Relaxed surfaces of Zr2O (P-3m1)

Miller indices refer to the conventional cell with roughly a = 3.3 Å, c = 5.2 Å. A slab's termination, or an adsorbate's site, needn't be the most stable one. Unless it was free, the lattice is the bulk crystal's, which may come from another functional.

A (0001) slab (6 O and 12 Zr atoms), relaxed in r2SCAN:
18
Lattice="3.2754 0 0 0 5.6732 0 0 0 30.5865" pbc="T T F"
O 0 0.08 7.855
Zr 1.638 4.806 8.71
Zr 0 1.86 8.901
Zr 1.638 0.928 11.348
Zr 0 3.78 11.327
O 0 0.003 12.7
O 1.638 2.835 12.694
Zr 0 1.9 14.039
Zr 1.638 4.729 14.047
Zr 1.638 0.936 16.548
Zr 0 3.781 16.54
O 0 0.001 17.893
O 1.638 2.834 17.887
Zr 0 1.908 19.238
Zr 1.638 4.73 19.26
Zr 1.638 0.977 21.685
Zr 0 3.704 21.876
O 1.638 2.757 22.731

A (0001) slab (3 O and 6 Zr atoms), relaxed in r2SCAN with the first 3 atoms held:
9
Lattice="3.2754 0 0 -1.6377 2.8366 0 0 0 29.2437" pbc="T T F"
O 0 0 12.695
Zr 0 1.891 14.038
Zr 1.638 0.946 16.548
O 0 0 7.87
Zr 0 1.891 8.728
Zr 1.638 0.946 11.376
O 0 0 17.91
Zr 0 1.891 19.261
Zr 1.638 0.946 21.728

A (01-11) slab (6 O and 12 Zr atoms), relaxed in r2SCAN:
18
Lattice="3.2754 0 0 -1.6377 5.9194 0 0 0 27.8214" pbc="T T F"
O 1.637 5.809 7.519
Zr 0 4.295 7.606
Zr 1.636 1.485 7.972
Zr 1.637 5.684 9.977
O 1.636 1.382 10.205
Zr -0.002 3.013 10.378
Zr 1.637 1.091 12.482
O 0 2.723 12.664
Zr 1.638 4.36 12.855
Zr 0 2.437 14.967
O 1.638 4.074 15.158
Zr 0.001 5.706 15.34
Zr 1.639 3.784 17.443
O 0.001 5.415 17.616
Zr 0.001 1.113 17.845
Zr 0.001 5.312 19.849
Zr 1.637 2.502 20.216
O 0.001 0.987 20.302

A (01-12) slab (16 O and 32 Zr atoms), relaxed in r2SCAN:
48
Lattice="3.2754 0 0 0 15.3855 0 0 0 30.3262" pbc="T T F"
O 0 14.956 7.676
Zr 1.638 13.795 7.946
Zr 1.638 5.987 7.99
Zr 0 3.649 9.223
O 1.638 2.048 9.324
O 1.638 9.714 9.322
Zr 0 11.296 9.258
Zr 0 0.524 9.697
Zr 0 8.192 9.695
Zr 1.638 5.844 11.006
Zr 1.638 13.534 10.974
O 0 4.223 11.36
O 0 11.92 11.385
Zr 1.638 10.252 11.637
Zr 1.638 2.568 11.667
Zr 0 0.189 12.9
Zr 0 7.898 12.906
O 1.638 6.264 13.241
O 1.638 13.948 13.221
Zr 0 4.663 13.608
Zr 0 12.346 13.6
Zr 1.638 2.268 14.823
Zr 1.638 9.967 14.827
O 0 0.665 15.155
O 0 8.377 15.171
Zr 1.638 6.774 15.503
Zr 1.638 14.461 15.499
Zr 0 4.38 16.719
Zr 0 12.083 16.727
O 1.638 2.779 17.085
O 1.638 10.48 17.105
Zr 0 1.145 17.42
Zr 0 8.854 17.426
Zr 1.638 6.474 18.66
Zr 1.638 14.176 18.69
O 0 12.508 18.941
O 0 4.82 18.966
Zr 1.638 3.199 19.32
Zr 1.638 10.894 19.352
Zr 0 0.851 20.632
Zr 0 8.519 20.629
O 1.638 6.995 21.002
O 1.638 14.714 21.004
Zr 0 5.394 21.103
Zr 0 13.132 21.068
Zr 1.638 3.056 22.337
Zr 1.638 10.634 22.38
O 0 9.472 22.651

A (01-13) slab (10 O and 20 Zr atoms), relaxed in r2SCAN:
30
Lattice="3.2754 0 0 -1.6377 9.9705 0 0 0 29.9527" pbc="T T F"
Zr 0 3.48 7.669
O 0 7.35 8.567
Zr 1.638 6.139 8.896
Zr 1.638 1.461 9.328
O 1.638 9.921 9.772
Zr 0 8.462 10.397
Zr 0 3.97 10.621
O 1.638 2.448 11.303
Zr 0 0.903 11.953
Zr 1.638 6.361 12.07
O 0 4.835 12.753
Zr 1.638 3.333 13.425
Zr 0 8.746 13.6
O 1.638 7.252 14.223
Zr 0 5.763 14.878
Zr 0 1.214 15.075
O 0 9.696 15.73
Zr 1.638 8.201 16.353
Zr 1.638 3.644 16.528
O 0 2.142 17.2
Zr 1.638 0.616 17.883
Zr 0 6.074 18
O 1.638 4.529 18.65
Zr 0 3.007 19.331
Zr 1.638 8.486 19.556
O 0 7.026 20.181
Zr 1.638 5.516 20.624
Zr 1.638 0.838 21.057
O 1.638 9.598 21.386
Zr 0 3.497 22.283
